Relaxed crystal structures

LiBe4N3 (R-3m), relaxed in r2SCAN:
{"group": "R-3m", "cell": {"a": 2.853, "c": 23.869}, "sites": [["Li", "3b", 0, 0, 0.5], ["Be", "6c", 0, 0, 0.0973], ["Be", "6c", 0, 0, 0.3014], ["N", "3a", 0, 0, 0], ["N", "6c", 0, 0, 0.231]]}

LiBe4BN4 (R-3m), relaxed in r2SCAN:
{"group": "R-3m", "cell": {"a": 2.914, "c": 30.886}, "sites": [["Li", "3b", 0, 0, 0.5], ["B", "3a", 0, 0, 0], ["Be", "6c", 0, 0, 0.1135], ["Be", "6c", 0, 0, 0.2709], ["N", "6c", 0, 0, 0.0431], ["N", "6c", 0, 0, 0.2162]]}

LiBe4N3 (P21), relaxed in r2SCAN:
{"group": "P2_1", "cell": {"a": 3.033, "b": 8.781, "c": 4.538, "beta": 100.85}, "sites": [["Li", "2a", 0.8672, 0.971, 0.4898], ["Be", "2a", 0.2582, 0.0802, 0.0334], ["Be", "2a", 0.2174, 0.7459, 0.91], ["Be", "2a", 0.2654, 0.4108, 0.0284], ["Be", "2a", 0.4217, 0.741, 0.3865], ["N", "2a", 0.3267, 0.2492, 0.2634], ["N", "2a", 0.2936, 0.5928, 0.1592], ["N", "2a", 0.2932, 0.8973, 0.1723]]}

NaBe4N3 (Cmcm), relaxed in r2SCAN:
{"group": "Cmcm", "cell": {"a": 3.084, "b": 9.247, "c": 8.86}, "sites": [["Na", "4a", 0, 0, 0], ["Be", "4c", 0, 0.196, 0.25], ["Be", "4c", 0, 0.4311, 0.25], ["Be", "8f", 0, 0.2704, 0.5855], ["N", "4c", 0, 0.6104, 0.25], ["N", "8f", 0, 0.3206, 0.1011]]}

LiBe4N3 (P3m1), relaxed in r2SCAN:
{"group": "P3m1", "cell": {"a": 2.862, "c": 8.188}, "sites": [["Li", "1c", "2/3", "1/3", 0.5495], ["Be", "1c", "2/3", "1/3", 0.1061], ["Be", "1a", 0, 0, 0.3072], ["Be", "1a", 0, 0, 0.7416], ["Be", "1b", "1/3", "2/3", 0.9195], ["N", "1a", 0, 0, 0.0016], ["N", "1c", "2/3", "1/3", 0.306], ["N", "1b", "1/3", "2/3", 0.7121]]}

LiBe4N3 (Cmcm), relaxed in r2SCAN:
{"group": "Cmcm", "cell": {"a": 3.221, "b": 8.803, "c": 8.916}, "sites": [["Li", "4c", 0, 0.7599, 0.25], ["Be", "8f", 0, 0.0397, 0.1085], ["Be", "8f", 0, 0.2738, 0.0827], ["N", "4c", 0, 0.1537, 0.25], ["N", "8f", 0, 0.1385, 0.5584]]}
